Relaxed structures from a DFT study of these cases:
- (dimethylamino)dimethyl(3,3,3-trifluoropropyl)silane adsorbed on amorphous SiO2 with 4.1 OH per nm²
- the reaction O-H* + SiMe2(C2H4CF3)(NMe2) → O-SiMe2(C2H4CF3)* + HNMe2 (SiMe2(C2H4CF3)(NMe2) = (dimethylamino)dimethyl(3,3,3-trifluoropropyl)silane) on amorphous SiO2 with 4.1 OH per nm²

They can include metastable forms and reference structures, such as a clean host or a free molecule. Learned potentials proposed many of the starting structures, and made any amorphous part.

A slab (C7F3H28NO60Si30), relaxed in r2SCAN+rVV10 with the first 34 atoms held:
129
Lattice="12.0481 0 0 -0.1842 12.0409 0 0 0 32.5" pbc="T T F"
H 6.495 8.504 6
H 1.397 2.37 6.221
H 5.891 4.253 6.189
H 11.44 11.547 6.236
O 0.269 11.59 6.618
O 0.771 2.226 6.933
O 8.161 3.645 7.092
H 10.634 4.226 7.212
Si 6.606 3.958 7.436
Si 6.571 8.685 7.449
Si 0.771 0.764 7.654
O 7.192 10.182 7.744
H 2.94 4.14 7.884
Si 9.444 3.98 8.027
O 5.941 2.668 8.148
O 7.549 7.546 8.092
O 5.076 8.57 8.086
O 2.237 0.405 8.21
O 6.488 5.182 8.481
O 9.145 0.083 8.704
O 11.695 0.874 8.784
O 9.067 5.368 8.81
O 3.884 10.753 8.875
O 9.703 2.679 8.951
Si 7.654 6.183 8.968
Si 7.948 10.878 9
Si 3.326 0.06 9.346
Si 10.2 1.178 9.301
Si 4.285 9.267 9.312
O 8.806 9.659 9.647
O 2.968 8.441 9.835
O 6.863 11.426 10.101
O 5.329 9.28 10.562
O 2.308 11.819 10.685
Si 3.014 4.298 9.328
O 3.031 5.894 9.454
O 4.474 1.161 9.662
Si 5.365 2.514 9.667
O 4.377 3.739 9.992
O 1.795 3.609 10.15
O 7.319 6.421 10.535
Si 2.856 7.019 10.568
O 6.541 2.633 10.791
O 10.357 1.099 10.904
Si 9.195 9.472 11.215
O 1.409 6.781 11.261
O 10.682 9.998 11.491
O 11.736 3.273 11.577
O 4.135 7.032 11.58
Si 1.304 3.319 11.668
O 8.998 7.96 11.715
Si 7.105 11.493 11.705
O 9.054 3.176 11.797
Si 10.461 2.354 11.934
Si 4.964 8.402 11.913
O 7.964 0.867 12.021
Si 7.611 2.439 11.995
Si 7.657 7.077 11.967
Si 2.008 0.285 12.137
O 8.175 10.361 12.106
O 1.963 1.919 12.196
O 0.331 11.791 12.373
O 6.408 7.992 12.498
O 1.708 4.58 12.64
Si 1.178 6.128 12.733
O 5.865 11.334 12.731
Si 11.424 10.576 12.803
O 3.978 9.265 12.854
O 7.947 6.033 13.158
O 11.721 6.161 13.332
O 2.761 11.629 13.268
O 10.735 1.808 13.428
O 0.229 9.322 13.357
O 7.095 2.768 13.493
O 1.973 7.186 13.695
O 10.352 11.215 13.863
Si 3.366 10.281 13.955
Si 1.17 8.456 14.359
H 7.971 10.363 14.426
Si 5.939 11.294 14.385
Si 10.254 0.676 14.469
Si 8.293 6.409 14.716
O 9.728 7.182 14.721
O 8.69 0.928 14.759
Si 7.349 1.865 14.844
H 2.656 2.354 14.76
H 1.023 3.018 14.839
O 6.177 0.758 14.942
Si 11.22 6.579 14.851
O 2.28 9.501 14.88
O 7.118 10.282 14.87
O 4.557 10.696 14.947
H 7.007 8.215 15.177
C 1.821 2.565 15.432
O 7.14 7.286 15.41
O 0.17 7.755 15.425
H 2.996 5.728 15.464
H 4.325 4.586 15.579
O 8.489 5.038 15.575
O 11.099 0.854 15.844
H 1.444 1.615 15.814
H 9.424 4.907 15.842
O 11.184 5.301 15.82
H 7.652 3.699 16.025
O 7.297 2.789 16.145
C 3.507 5.042 16.144
H -0.048 4.974 16.41
H 10.696 0.486 16.633
H 4.031 1.165 16.778
Si 2.384 3.706 16.788
H 3.96 5.633 16.942
H 5.158 2.484 17.065
C 4.392 1.865 17.536
H 11.909 2.658 17.514
N 0.924 4.476 17.473
H 1.764 6.386 17.781
F 6.089 0.295 18.026
C 3.253 2.703 18.12
C 0.018 3.532 18.147
H 11.097 4.01 18.313
C 1.145 5.663 18.31
H 0.184 6.137 18.528
C 5.105 1.04 18.57
H 2.528 2.043 18.606
H 3.644 3.369 18.896
H 0.411 3.209 19.117
F 4.273 0.182 19.204
H 1.626 5.413 19.263
F 5.674 1.802 19.528
